Relaxed structures from a DFT study of interstitial H near the interface of amorphous SiO2 on amorphous InGaZnO4 (model 2)

They can include metastable forms and reference structures, such as a clean host or a free molecule. Learned potentials proposed many of the starting structures, and made any amorphous part.

A periodic cell (Ga20HIn20O150Si35Zn20, charge +1), relaxed in r2SCAN:
246
Lattice="11 0 0 0 11 0 0 0 26.7144" pbc="T T T"
In 8.408 5.792 0.096
O 3.522 9.048 0.149
In 10.99 9.025 0.06
Zn 9.025 1.155 0.241
O 6.992 1.455 0.16
O 7.25 3.956 0.543
Zn 10.732 3.509 0.604
O 6.712 6.91 0.747
O 6.789 9.483 0.908
Zn 5.889 0.173 0.965
O 9.739 10.536 0.998
Ga 2.541 10.508 1.104
Zn 2.662 7.559 1.235
O 9.724 7.794 1.286
Zn 2.355 2.533 1.717
O 3.95 6.237 1.694
O 4.226 0.045 1.79
O 9.557 2.413 1.817
O 1.44 9.162 1.818
O 1.025 4.068 2.008
O 9.079 5.322 2.108
O 1.616 0.835 2.163
Zn 10.702 6.551 2.348
In 8.482 9.219 2.257
Zn 10.56 0.703 2.45
In 7.887 3.437 2.58
In 5.717 6.655 2.587
O 3.512 3.306 2.982
O 1.472 6.82 2.962
In 2.822 5.228 3.172
O 6.601 1.994 3.353
O 7.461 7.638 3.457
Ga 4.554 10.255 3.455
O 8.927 10.802 3.545
O 6.745 5.063 3.643
Ga 1.619 8.579 3.638
O 3.524 8.749 3.72
In 0.025 3.571 3.751
Ga 8.484 5.985 3.84
O 6.349 10.18 3.773
Zn 4.818 2.381 4.003
Zn 1.904 0.808 4.245
O 0.152 1.618 4.27
Ga 7.356 0.661 4.415
O 9.141 4.07 4.421
O 4.425 6.243 4.421
O 10.049 6.75 4.442
O 3.841 0.621 4.478
O 0.9 9.996 4.623
O 1.522 4.605 5.068
Zn 6.878 8.681 5.113
Zn 10.067 0.082 5.157
Ga 5.724 5.136 5.322
Ga 3.711 7.705 5.452
O 4.572 3.62 5.598
O 1.782 7.767 5.564
O 8.61 1.336 5.652
O 5.011 9.008 5.982
Ga 2.758 3.575 6.096
In 0.264 6.277 6.072
O 6.653 6.743 6.117
O 8.296 9.566 6.121
O 6.145 0.963 6.228
O 2.353 1.765 6.309
In 9.017 3.235 6.416
O 7.035 4.235 6.414
In 4.271 0.076 6.492
Ga 1.076 9.467 6.46
O 10.957 10.951 6.945
O 3.982 6.66 7.037
Zn 6.108 2.695 7.232
O 9.548 5.303 7.151
Zn 7.812 0.381 7.276
Ga 7.73 5.807 7.312
O 2.664 9.894 7.272
Ga 0.856 1.471 7.417
O 10.858 3.008 7.451
Zn 5.571 7.743 7.481
O 10.868 8.338 7.501
Ga 9.04 8.848 7.599
O 2.809 4.055 7.866
O 8.001 2.262 8.132
O 1.094 6.065 8.127
Ga 2.971 5.869 8.31
O 8.211 7.405 8.385
O 4.407 0.621 8.58
Zn 10.923 4.535 8.667
Zn 3.291 2.438 8.831
O 8.321 10.127 8.801
O 5.38 3.068 8.983
O 1.605 1.373 9.115
O 7.103 5.303 9.057
O 5.393 8.697 9.067
Ga 0.655 7.73 9.171
In 3.555 9.712 9.151
O 2.51 7.823 9.583
Ga 8.53 2.687 9.815
O 4.067 5.74 9.831
Ga 8.645 6.137 9.819
Ga 5.581 4.651 9.885
Zn 9.714 10.661 10.047
O 9.923 1.541 10.182
O 9.389 4.359 10.188
O 10.391 6.823 10.154
In 6.979 8.964 10.32
In 5.253 1.373 10.405
O 0.184 9.352 10.362
Ga 0.653 2.038 10.518
O 3.634 2.658 10.808
O 0.985 3.857 10.839
O 3.446 10.596 11.033
O 7.293 2.125 11.11
Ga 3.634 7.107 11.135
O 7.965 7.168 11.23
O 6.011 10.636 11.325
Ga 2.708 3.952 11.623
O 8.614 9.789 11.557
O 5.886 4.748 11.71
In 1.562 10.168 11.746
In 9.908 8.145 11.846
Zn 10.527 4.753 11.907
O 5.304 7.859 11.855
O 0.872 1.137 12.099
O 2.89 5.723 12.242
O 2.702 8.295 12.318
In 7.516 0.396 12.526
Zn 6.894 3.393 12.636
In 6.698 6.394 12.716
In 4.385 9.672 12.745
O 10.632 6.436 12.878
Zn 1.41 7.102 13.243
O 0.335 9.087 13.338
O 2.622 3.42 13.394
O 6.152 1.895 13.527
O 8.05 4.707 13.531
O 10.362 3.548 13.632
O 8.975 0.726 13.848
H 9.303 6.798 13.809
O 2.46 10.562 13.789
In 0.963 2.148 13.881
O 8.446 7.302 14.01
In 3.451 5.087 14.245
O 5.637 10.517 14.161
O 5.3 6.197 14.344
Si 1.176 9.907 14.496
Si 9.155 4.104 14.595
Si 5.595 1.021 14.783
O 0.18 0.105 15.005
O 2.176 6.537 15.082
Si 9.538 10.989 15.135
O 4.131 1.527 15.257
O 9.014 9.471 15.283
O 8.352 3.012 15.472
Si 8.27 8.08 15.467
Si 5.347 7.214 15.638
O 6.663 8.127 15.612
O 4.086 8.227 15.57
O 1.643 2.551 15.723
O 9.761 5.13 15.731
O 1.512 8.971 15.762
O 6.588 1.168 16.067
Si 3.163 2.452 16.146
O 3.914 4.009 16.136
Si 2.577 7.799 16.051
O 9.166 0.736 16.507
Si 7.99 1.839 16.522
O 8.854 7.303 16.725
O 5.197 6.217 16.902
Si 9.394 5.836 17.158
Si 4.696 4.762 17.414
O 2.634 7.545 17.625
O 3.164 2 17.678
O 5.933 3.878 17.875
O 7.982 2.393 18.033
O 8.251 5.033 17.954
O 10.6 6.108 18.192
O 0.757 0.81 18.404
Si 7.406 3.798 18.56
O 3.661 4.898 18.616
Si 2.021 1.801 18.799
Si 2.618 7.944 19.2
O 1.401 3.214 19.275
O 9.881 9.791 19.25
O 3.028 9.481 19.456
Si 10.87 0.067 19.561
Si 10.896 6.555 19.739
O 1.156 7.557 19.741
O 2.904 1.106 19.968
O 3.671 7.065 20.032
Si 3.833 5.471 20.137
O 7.381 3.821 20.164
O 9.945 1.151 20.353
O 9.717 7.44 20.43
Si 2.58 10.627 20.526
O 0.181 5.182 20.564
Si 9.309 9.003 20.601
O 0.982 10.515 20.614
Si 1.298 4.006 20.686
O 5.305 5.248 20.68
O 2.713 4.731 21.023
O 7.717 9.06 20.96
Si 6.497 4.438 21.383
Si 9.41 0.603 21.794
O 1.028 2.878 21.811
O 9.844 9.992 21.831
O 7.788 0.549 21.891
O 3.208 10.509 21.979
Si 7.254 10.024 22.217
O 5.831 3.258 22.256
O 7.345 5.46 22.265
O 5.662 9.888 22.311
O 10.056 1.529 22.943
Si 4.414 10.613 23.026
Si 0.48 2.27 23.197
O 4.891 1.102 23.416
O 9.62 4.982 23.413
O 8.812 7.402 23.369
Si 8.262 5.876 23.53
Si 5.3 2.638 23.631
O 7.854 9.739 23.705
O 1.393 1.216 24.043
O 3.941 3.362 24.201
O 0.479 3.48 24.253
O 0.94 6.008 24.289
Si 8.872 8.667 24.381
O 3.888 9.905 24.368
Si 10.779 4.896 24.509
O 6.46 2.843 24.758
O 3.215 7.342 24.817
O 10.313 9.166 24.837
O 7.558 5.639 24.935
Si 2.053 6.372 25.405
Si 3.998 8.656 25.374
O 5.581 8.32 25.453
Si 1.207 1.262 25.667
Si 3.461 3.524 25.734
O 8.16 8.193 25.793
O 2.745 4.957 25.936
O 10.235 4.914 26.061
O 10.786 1.825 26.209
O 2.382 2.356 26.274
O 1.528 10.8 26.271
Si 6.373 2.918 26.379
Si 6.737 8.253 26.547
O 1.296 7.146 26.608
O 4.765 3.181 26.683

A periodic cell (Ga20HIn20O150Si35Zn20, charge -1), relaxed in r2SCAN:
246
Lattice="11 0 0 0 11 0 0 0 26.7144" pbc="T T T"
In 8.394 5.783 0.108
In 10.987 9.026 0.078
Zn 9.013 1.148 0.244
O 6.973 1.447 0.172
O 3.516 9.053 0.158
Zn 10.713 3.507 0.63
O 7.23 3.952 0.55
O 6.7 6.914 0.744
O 6.801 9.493 0.91
O 9.739 10.536 0.997
Zn 5.906 0.185 1.058
Ga 2.534 10.516 1.122
Zn 2.658 7.563 1.256
O 9.718 7.799 1.299
O 3.95 6.232 1.682
O 4.216 0.04 1.817
O 9.519 2.397 1.785
Zn 2.336 2.533 1.754
O 1.428 9.169 1.821
O 1.005 4.058 2.03
O 9.071 5.317 2.099
O 1.611 0.834 2.175
In 8.481 9.225 2.279
Zn 10.69 6.553 2.372
Zn 10.55 0.723 2.463
In 7.88 3.423 2.598
In 5.709 6.651 2.592
O 1.48 6.825 2.934
O 3.54 3.323 2.952
In 2.827 5.233 3.188
O 6.582 1.98 3.356
O 7.461 7.63 3.45
Ga 4.548 10.247 3.488
O 8.923 10.824 3.537
O 6.736 5.056 3.631
Ga 1.613 8.577 3.65
O 3.519 8.738 3.696
O 6.357 10.185 3.744
In 0.048 3.609 3.819
Ga 8.478 5.969 3.845
Zn 4.798 2.379 4.03
O 0.139 1.632 4.25
Zn 1.898 0.827 4.305
O 9.124 4.058 4.401
O 4.419 6.244 4.404
O 10.06 6.724 4.42
O 3.848 0.613 4.512
Ga 7.343 0.663 4.452
O 0.903 10.006 4.622
O 1.531 4.64 5.073
Zn 6.881 8.67 5.112
Zn 10.059 0.072 5.162
Ga 5.708 5.126 5.322
Ga 3.706 7.702 5.451
O 1.782 7.766 5.538
O 4.539 3.636 5.589
O 8.627 1.35 5.655
O 5.023 9.004 5.937
Ga 2.742 3.615 6.141
In 0.222 6.33 6.143
O 6.626 6.719 6.088
O 8.326 9.566 6.057
O 6.176 0.954 6.224
O 2.323 1.802 6.263
In 9.033 3.249 6.433
O 7.022 4.207 6.381
In 4.313 0.053 6.53
Ga 1.081 9.477 6.469
O 10.976 10.968 6.928
O 3.97 6.661 7.018
O 9.531 5.303 7.083
Zn 7.863 0.398 7.304
Zn 6.146 2.685 7.274
Ga 7.723 5.789 7.286
O 2.689 9.87 7.257
Ga 0.87 1.483 7.423
O 10.889 3.033 7.434
O 10.858 8.309 7.419
Zn 5.565 7.735 7.48
Ga 9.036 8.835 7.557
O 2.787 4.111 7.899
O 8.025 2.276 8.133
O 1.052 6.084 8.183
O 8.179 7.392 8.292
Ga 2.959 5.959 8.36
O 4.412 0.633 8.584
Zn 0.065 4.465 8.76
O 8.362 10.121 8.754
Zn 3.334 2.497 8.865
O 5.386 3.074 8.997
O 7.185 5.225 9.018
O 5.415 8.787 8.996
O 1.665 1.421 9.081
Ga 0.64 7.822 9.226
In 3.525 9.722 9.184
O 2.554 7.742 9.533
Ga 8.584 2.689 9.823
O 4.167 5.769 9.788
Ga 8.695 6.174 9.779
Ga 5.653 4.663 9.902
O 0.498 9.593 9.99
Zn 9.801 10.561 10.029
O 9.959 1.498 10.115
O 9.467 4.376 10.153
O 10.286 7.091 10.2
In 6.999 8.95 10.299
In 5.286 1.37 10.435
Ga 0.682 1.967 10.513
O 3.663 2.63 10.843
O 1.009 3.803 10.785
O 7.348 2.142 11.109
Ga 3.655 7.075 11.125
O 7.82 7.116 11.093
O 3.456 10.583 11.063
O 6.067 10.632 11.285
O 8.707 9.745 11.498
Ga 2.7 3.898 11.652
O 5.927 4.743 11.719
In 1.53 10.109 11.73
O 5.251 7.889 11.808
Zn 10.527 4.626 11.934
O 0.879 1.108 12.106
O 2.965 5.662 12.209
In 9.602 7.925 12.279
O 2.67 8.25 12.281
In 7.572 0.337 12.502
Zn 6.963 3.415 12.667
In 6.643 6.452 12.74
O 10.781 6.28 12.774
In 4.353 9.629 12.771
Zn 1.422 7.049 13.2
O 0.295 9.073 13.264
O 2.535 3.409 13.422
O 6.167 1.892 13.483
O 8.095 4.771 13.53
O 10.324 3.482 13.678
O 8.02 7.72 13.657
O 8.985 0.746 13.839
O 2.421 10.505 13.784
In 0.906 2.08 13.925
O 5.622 10.52 14.114
In 3.448 5.062 14.247
O 5.246 6.158 14.358
Si 1.12 9.849 14.468
Si 9.148 4.147 14.626
Si 5.617 1.014 14.738
O 0.139 0.045 14.994
H 9.856 7.596 14.958
O 2.174 6.5 15.073
O 4.156 1.521 15.238
Si 9.481 10.988 15.159
Si 8.419 7.997 15.297
O 8.771 9.604 15.442
O 8.234 3.107 15.488
O 4.072 8.224 15.538
Si 5.376 7.229 15.627
O 6.687 8.074 15.605
O 1.481 8.921 15.73
O 1.652 2.464 15.753
O 9.796 5.085 15.799
O 6.612 1.139 16.022
Si 2.575 7.775 16.013
Si 3.181 2.416 16.144
O 3.906 3.976 16.152
O 9.251 0.902 16.47
Si 7.974 1.876 16.5
O 8.537 7.173 16.77
O 5.106 6.238 16.901
Si 9.344 5.861 17.167
Si 4.693 4.771 17.399
O 2.609 7.551 17.604
O 3.201 1.964 17.685
O 5.971 3.946 17.86
O 7.898 2.329 18.049
O 8.404 4.922 18.099
O 10.588 6.242 18.153
O 0.775 0.808 18.412
Si 7.415 3.765 18.579
O 3.677 4.851 18.634
Si 2.045 1.796 18.792
Si 2.62 7.944 19.168
O 1.422 3.208 19.269
O 9.881 9.809 19.26
O 3.026 9.485 19.443
Si 10.877 0.078 19.561
Si 10.892 6.589 19.704
O 1.177 7.563 19.767
O 2.907 1.107 19.986
O 3.691 7.07 19.989
Si 3.831 5.477 20.126
O 7.317 3.753 20.19
O 9.955 1.165 20.359
O 0.159 5.187 20.504
O 9.737 7.463 20.46
Si 2.58 10.62 20.519
Si 9.314 9.018 20.605
O 0.983 10.52 20.624
Si 1.286 4.027 20.659
O 5.282 5.263 20.733
O 2.688 4.77 21.017
O 7.722 9.075 20.976
Si 6.472 4.419 21.395
Si 9.416 0.619 21.796
O 1.016 2.911 21.805
O 9.843 10.009 21.841
O 7.793 0.566 21.908
O 3.215 10.483 21.971
Si 7.266 10.037 22.232
O 5.796 3.253 22.282
O 7.348 5.426 22.274
O 5.675 9.901 22.337
O 10.06 1.549 22.945
Si 4.404 10.606 23.031
Si 0.486 2.291 23.191
O 4.854 1.1 23.434
O 9.629 4.989 23.422
O 8.788 7.398 23.371
Si 8.258 5.864 23.533
Si 5.272 2.633 23.652
O 7.869 9.749 23.719
O 1.394 1.229 24.04
O 3.919 3.365 24.221
O 0.492 3.493 24.257
O 0.941 6.018 24.3
Si 8.873 8.658 24.388
O 3.871 9.892 24.367
Si 10.783 4.902 24.522
O 6.438 2.829 24.774
O 3.226 7.334 24.832
O 10.32 9.138 24.843
O 7.558 5.625 24.94
Si 2.052 6.378 25.42
Si 3.997 8.658 25.388
O 5.583 8.339 25.46
Si 1.199 1.267 25.668
Si 3.444 3.524 25.756
O 8.157 8.187 25.796
O 2.734 4.96 25.954
O 10.234 4.913 26.069
O 10.775 1.828 26.197
O 2.365 2.36 26.283
O 1.53 10.808 26.273
Si 6.356 2.908 26.397
O 1.295 7.158 26.613
Si 6.738 8.263 26.557
O 4.749 3.178 26.697

A periodic cell (Ga20HIn20O150Si35Zn20, charge -1), relaxed in r2SCAN:
246
Lattice="11 0 0 0 11 0 0 0 26.7144" pbc="T T T"
In 8.392 5.775 0.059
In 0.018 9.067 0.068
Zn 9.036 1.187 0.242
O 6.998 1.456 0.188
O 3.545 9.089 0.153
O 7.246 3.967 0.542
Zn 10.742 3.541 0.626
O 6.712 6.918 0.723
O 6.866 9.504 0.896
O 9.778 10.584 0.987
Zn 5.942 0.176 1.06
Ga 2.565 10.559 1.118
Zn 2.686 7.609 1.265
O 9.772 7.864 1.314
O 3.993 6.29 1.698
O 4.25 0.067 1.816
O 9.542 2.44 1.77
Zn 2.358 2.592 1.763
O 1.468 9.215 1.825
O 1.028 4.114 2.018
O 9.091 5.372 2.067
O 1.65 0.883 2.162
Zn 10.739 6.588 2.347
In 8.536 9.275 2.287
Zn 10.588 0.78 2.454
In 7.922 3.48 2.601
In 5.755 6.711 2.599
O 1.521 6.878 2.938
O 3.559 3.377 2.968
In 2.881 5.3 3.211
O 6.621 2.046 3.36
O 7.503 7.687 3.451
Ga 4.589 10.3 3.498
O 8.965 10.883 3.532
O 6.783 5.123 3.643
Ga 1.649 8.631 3.658
O 3.557 8.796 3.72
O 6.401 10.238 3.735
In 0.11 3.677 3.832
Ga 8.529 6.032 3.828
Zn 4.84 2.444 4.035
O 0.187 1.694 4.228
Zn 1.951 0.887 4.296
Ga 7.383 0.725 4.449
O 9.178 4.131 4.388
O 4.473 6.324 4.426
O 10.112 6.776 4.411
O 3.903 0.67 4.518
O 0.946 10.069 4.623
O 1.585 4.722 5.064
Zn 6.927 8.728 5.124
Zn 10.105 0.142 5.152
Ga 5.765 5.217 5.34
O 1.82 7.833 5.549
Ga 3.747 7.777 5.475
O 8.68 1.433 5.629
O 4.596 3.718 5.582
O 5.072 9.075 5.961
Ga 2.798 3.692 6.125
O 6.671 6.822 6.142
O 8.386 9.612 6.052
O 6.232 1.015 6.21
O 2.371 1.882 6.206
In 0.26 6.414 6.157
In 9.074 3.353 6.416
O 7.074 4.316 6.394
In 4.371 0.116 6.546
Ga 1.125 9.558 6.477
O 0.028 0.059 6.918
O 4.014 6.742 7.049
O 9.556 5.428 7.12
Zn 6.189 2.76 7.24
Zn 7.942 0.5 7.294
O 2.74 9.929 7.264
Ga 0.918 1.594 7.363
O 10.953 3.159 7.373
Ga 7.743 5.882 7.351
O 10.906 8.396 7.443
Zn 5.587 7.834 7.527
Ga 9.084 8.901 7.563
O 2.791 4.178 7.88
O 8.069 2.382 8.069
O 1.115 6.19 8.199
Ga 3.015 5.995 8.374
O 8.192 7.515 8.408
O 4.502 0.645 8.617
O 8.461 10.23 8.735
Zn 0.137 4.551 8.761
Zn 3.431 2.573 8.856
O 5.369 3.153 8.907
O 1.755 1.521 8.997
O 7.21 5.312 9.08
O 5.45 8.816 9.097
In 3.539 9.799 9.21
Ga 0.712 7.896 9.258
O 2.641 7.807 9.591
Ga 8.597 2.762 9.776
O 4.164 5.748 9.843
Ga 8.754 6.202 9.847
O 10.013 1.582 9.941
Ga 5.68 4.646 9.931
O 0.692 9.675 10.015
Zn 9.977 10.626 9.973
O 9.516 4.426 10.168
O 10.346 7.155 10.212
In 7.184 8.983 10.221
Ga 0.719 2.081 10.382
In 5.307 1.342 10.536
O 1.071 3.917 10.694
O 3.743 2.735 10.837
O 7.232 2.288 10.911
Ga 3.705 7.143 11.134
O 3.611 10.722 11.106
O 7.904 7.106 11.233
O 8.903 9.697 11.397
O 6.304 10.603 11.372
Ga 2.762 4.035 11.575
O 5.932 4.72 11.771
O 5.346 7.786 11.843
In 1.657 10.237 11.838
O 0.917 1.199 11.933
Zn 10.616 4.635 11.968
O 2.929 5.805 12.216
In 9.636 7.929 12.298
O 2.793 8.449 12.352
In 7.958 0.412 12.459
Zn 6.937 3.28 12.64
In 4.701 9.636 12.597
H 9.168 1.603 12.677
In 6.684 6.343 12.814
O 10.822 6.31 12.81
Zn 1.457 7.195 13.135
O 6.042 1.708 13.284
O 2.523 3.535 13.334
O 0.275 9.055 13.279
O 10.417 3.401 13.591
O 8.028 4.473 13.732
In 1.084 2.042 13.828
O 8.179 7.358 13.932
O 1.877 10.975 13.973
O 8.023 10.375 14.232
In 3.341 5.155 14.265
O 5.045 10.523 14.341
O 5.176 6.246 14.434
Si 5.375 1.058 14.62
Si 9.231 3.835 14.644
Si 0.768 9.973 14.559
O 3.988 1.822 15.033
O 2.051 6.607 15.039
O 10.544 10.889 15.08
Si 9.039 10.351 15.441
O 8.609 2.57 15.488
Si 8.058 7.717 15.509
O 3.918 8.308 15.61
O 1.534 2.669 15.714
Si 5.174 7.302 15.705
O 1.34 9.042 15.745
O 9.903 4.774 15.823
O 6.51 8.168 15.755
O 6.312 1.337 15.923
O 9.172 8.804 15.926
Si 2.403 7.87 16.009
Si 3.062 2.558 16.101
O 3.79 4.114 16.212
Si 7.782 1.609 16.509
O 8.232 6.523 16.58
O 8.583 0.23 16.71
O 4.929 6.361 17.006
Si 9.366 5.531 17.15
Si 4.711 4.822 17.404
O 3.124 1.938 17.582
O 6.136 4.124 17.553
O 2.399 7.56 17.585
O 7.679 2.164 18.029
O 10.474 6.304 18.066
O 8.652 4.562 18.222
O 0.712 0.807 18.392
Si 7.363 3.657 18.513
Si 2.009 1.78 18.731
O 3.905 4.678 18.778
Si 2.513 7.921 19.148
O 1.413 3.204 19.217
O 9.87 9.789 19.268
O 2.944 9.449 19.446
Si 10.838 0.08 19.562
Si 10.795 6.57 19.647
O 1.09 7.523 19.785
O 2.899 1.086 19.899
O 3.627 7.028 19.881
O 7.018 3.757 20.077
Si 3.812 5.468 20.192
O 9.899 1.155 20.358
O 0.056 5.139 20.394
O 9.647 7.438 20.418
Si 2.554 10.627 20.495
Si 1.216 4.016 20.604
Si 9.279 9.007 20.604
O 0.956 10.569 20.635
O 2.58 4.805 20.992
O 5.17 5.379 21.018
O 7.69 9.084 20.977
Si 6.403 4.429 21.411
Si 9.401 0.605 21.811
O 0.962 2.899 21.754
O 9.824 9.991 21.841
O 7.781 0.561 21.944
O 3.215 10.526 21.937
O 7.45 5.349 22.193
O 5.811 3.224 22.3
O 5.658 9.902 22.348
Si 7.249 10.031 22.251
O 10.063 1.535 22.95
Si 4.383 10.613 23.026
Si 0.488 2.291 23.172
O 8.793 7.391 23.33
O 9.701 5.013 23.384
O 4.836 1.096 23.464
Si 8.301 5.84 23.478
Si 5.278 2.624 23.673
O 7.861 9.722 23.729
O 1.405 1.237 24.023
O 3.939 3.385 24.232
O 0.532 3.505 24.224
O 0.995 6.028 24.308
O 3.832 9.872 24.337
Si 8.888 8.634 24.371
Si 10.831 4.916 24.506
O 6.448 2.811 24.788
O 10.33 9.123 24.829
O 7.584 5.583 24.874
O 3.283 7.322 24.864
Si 2.09 6.387 25.445
Si 4.023 8.674 25.39
O 5.619 8.401 25.454
Si 1.215 1.288 25.655
Si 3.464 3.534 25.768
O 8.185 8.13 25.778
O 10.255 4.928 26.041
O 2.755 4.966 25.987
O 10.794 1.862 26.178
O 2.384 2.369 26.274
O 1.543 10.829 26.266
Si 6.371 2.907 26.41
Si 6.773 8.273 26.549
O 1.326 7.183 26.622
O 4.766 3.18 26.711

A periodic cell (Ga20HIn20O150Si35Zn20, charge +1), relaxed in r2SCAN:
246
Lattice="11 0 0 0 11 0 0 0 26.7144" pbc="T T T"
In 8.435 5.835 0.123
In 10.99 9.032 0.061
Zn 9.03 1.164 0.213
O 6.99 1.492 0.153
O 3.524 9.047 0.18
Zn 10.729 3.523 0.588
O 7.243 3.997 0.555
O 6.729 6.941 0.766
O 6.755 9.512 0.919
Zn 5.892 0.226 0.989
O 9.728 10.539 0.977
Ga 2.534 10.525 1.091
Zn 2.657 7.557 1.242
O 9.707 7.778 1.264
Zn 2.357 2.539 1.694
O 3.942 6.217 1.679
O 4.213 0.071 1.783
O 9.549 2.414 1.788
O 1.414 9.185 1.802
O 1.022 4.071 1.998
O 1.606 0.849 2.145
O 9.085 5.315 2.112
In 8.462 9.205 2.237
Zn 10.552 0.703 2.423
Zn 10.688 6.554 2.359
In 7.875 3.423 2.566
In 5.702 6.636 2.579
O 1.469 6.828 2.928
O 3.504 3.299 2.977
In 2.804 5.219 3.16
O 6.577 1.97 3.317
Ga 4.533 10.239 3.429
O 7.446 7.62 3.457
O 8.914 10.774 3.52
O 6.729 5.045 3.636
Ga 1.6 8.584 3.617
In 0.017 3.574 3.739
O 3.505 8.73 3.681
O 6.328 10.157 3.749
Ga 8.468 5.969 3.833
Zn 4.797 2.356 4.001
Zn 1.891 0.813 4.236
O 0.13 1.613 4.239
Ga 7.336 0.632 4.376
O 9.118 4.05 4.389
O 4.403 6.221 4.412
O 10.034 6.738 4.425
O 3.825 0.596 4.468
O 0.888 9.993 4.612
Zn 10.067 0.075 5.12
O 1.496 4.608 5.06
Zn 6.838 8.653 5.096
Ga 5.7 5.107 5.31
Ga 3.674 7.677 5.432
O 1.754 7.749 5.527
O 8.587 1.3 5.602
O 4.542 3.601 5.596
O 4.982 8.97 5.94
Ga 2.725 3.571 6.091
In 0.228 6.293 6.083
O 6.611 6.704 6.128
O 8.237 9.541 6.12
O 6.121 0.93 6.202
O 2.317 1.756 6.265
In 8.977 3.198 6.36
O 7.01 4.192 6.396
Ga 1.048 9.432 6.448
In 4.258 0.019 6.472
O 10.925 10.911 6.924
O 3.91 6.653 7.035
O 9.52 5.271 7.097
Zn 7.793 0.324 7.228
Zn 6.076 2.65 7.212
O 2.643 9.839 7.248
Ga 7.702 5.763 7.304
Ga 0.839 1.431 7.381
O 10.809 2.943 7.386
O 10.838 8.258 7.439
Zn 5.51 7.71 7.466
Ga 9.037 8.811 7.559
O 2.738 4.06 7.86
O 7.997 2.187 8.068
O 1.025 6.048 8.194
Ga 2.931 5.875 8.348
O 8.233 7.364 8.37
O 4.341 0.58 8.536
Zn 10.905 4.464 8.561
Zn 3.274 2.458 8.827
O 8.346 10.079 8.795
O 5.345 3.023 8.956
O 7.098 5.271 9.043
O 5.4 8.77 8.985
O 1.587 1.399 9.069
In 3.488 9.665 9.146
Ga 0.6 7.722 9.225
O 2.506 7.728 9.6
Ga 8.545 2.58 9.736
O 4.085 5.706 9.822
Ga 8.672 6.116 9.793
Ga 5.571 4.608 9.853
O 9.4 4.294 10.02
O 0.43 9.474 10.006
Zn 9.815 10.508 10.006
In 7.032 8.907 10.212
O 9.881 1.433 10.296
O 10.345 6.912 10.338
In 5.173 1.225 10.36
Ga 0.659 1.878 10.552
O 3.646 2.613 10.81
O 7.22 1.954 10.935
O 0.925 3.68 10.974
O 3.463 10.631 11.02
Ga 3.507 7.057 11.174
O 7.877 7.108 11.16
O 6.067 10.518 11.333
O 8.715 9.69 11.57
Ga 2.667 3.852 11.653
O 6.014 4.684 11.699
O 5.242 7.801 11.717
In 1.546 9.936 11.705
Zn 10.306 4.403 11.836
O 0.955 0.927 12.077
O 2.992 5.588 12.217
In 9.682 7.814 12.244
In 7.689 0.349 12.333
O 2.781 8.353 12.365
Zn 6.865 3.222 12.466
In 6.517 6.467 12.631
In 4.467 9.601 12.631
O 8.798 3.346 12.869
O 10.467 5.941 12.961
O 0.126 9.071 13.173
O 2.751 3.291 13.428
O 6.331 1.698 13.526
O 8.133 7.217 13.829
In 1.626 1.59 13.929
H 10.2 5.781 13.88
O 9.081 0.854 13.976
O 2.19 10.511 14.019
Si 9.316 2.561 14.172
In 3.4 5.096 14.193
O 5.497 10.394 14.227
O 10.884 2.802 14.324
O 5.303 6.046 14.362
Si 0.959 9.551 14.49
Si 5.609 0.9 14.766
O 8.629 9.449 14.982
O 4.122 1.467 15.182
Si 8.038 7.96 15.269
O 0.016 10.615 15.315
Si 9.433 10.798 15.257
O 8.417 2.856 15.491
O 3.831 7.876 15.485
O 1.261 8.333 15.485
Si 5.238 7.099 15.635
O 6.466 8.109 15.629
O 2.178 5.835 15.69
O 1.883 2.631 15.84
Zn 0.694 4.107 15.776
O 10.261 5.184 16.019
O 6.491 1.164 16.126
Si 2.395 7.397 16.13
O 4.21 3.883 16.194
Si 3.418 2.433 16.271
O 8.775 7.242 16.493
O 8.98 0.536 16.598
Si 7.92 1.766 16.612
O 5.237 6.202 16.967
Si 9.531 5.967 17.194
Si 4.825 4.735 17.473
O 2.492 7.655 17.706
O 3.329 1.865 17.758
O 6.09 3.947 18.004
O 8.453 5.058 18.007
O 8.045 2.407 18.073
O 10.556 6.543 18.307
O 0.85 0.801 18.457
Si 7.579 3.861 18.625
O 3.714 4.832 18.613
Si 2.132 1.771 18.859
O 1.506 3.217 19.239
Si 2.654 7.978 19.282
O 9.948 9.796 19.329
Si 10.926 0.085 19.616
O 3.084 9.506 19.565
Si 10.94 6.678 19.873
O 3.791 7.063 19.952
O 1.267 7.583 19.991
O 2.961 1.124 20.083
Si 3.893 5.469 20.11
O 7.545 3.881 20.233
O 9.977 1.194 20.346
O 0.193 5.182 20.479
Si 1.338 4.039 20.645
O 5.361 5.211 20.647
Si 2.616 10.642 20.632
O 9.808 7.516 20.677
Si 9.357 9.068 20.712
O 1.018 10.558 20.697
O 2.733 4.794 20.999
O 7.755 9.13 21.01
Si 6.566 4.467 21.399
Si 9.411 0.701 21.801
O 1.056 2.919 21.773
O 7.789 0.632 21.887
O 9.863 10.104 21.904
O 3.208 10.516 22.094
Si 7.269 10.106 22.247
O 5.899 3.275 22.255
O 7.322 5.538 22.306
O 5.679 9.947 22.335
O 10.045 1.658 22.926
Si 4.449 10.663 23.092
Si 0.497 2.344 23.173
O 4.923 1.157 23.442
O 9.617 5.064 23.413
O 8.775 7.487 23.392
Si 5.338 2.693 23.634
Si 8.257 5.953 23.558
O 7.864 9.845 23.741
O 1.39 1.268 24.012
O 3.972 3.423 24.18
O 0.508 3.557 24.219
O 0.931 6.078 24.271
Si 8.863 8.746 24.408
Si 10.782 4.956 24.501
O 3.96 9.984 24.46
O 6.491 2.909 24.764
O 3.196 7.413 24.789
O 10.319 9.215 24.843
O 7.575 5.703 24.97
Si 2.052 6.425 25.383
Si 4.007 8.682 25.402
O 5.574 8.291 25.466
Si 1.218 1.296 25.64
Si 3.469 3.573 25.71
O 8.154 8.277 25.815
O 2.754 5.008 25.898
O 10.249 4.944 26.054
O 10.79 1.852 26.175
O 2.385 2.404 26.241
O 1.554 10.838 26.243
Si 6.377 2.961 26.383
O 1.297 7.177 26.598
Si 6.727 8.28 26.562
O 4.764 3.221 26.668
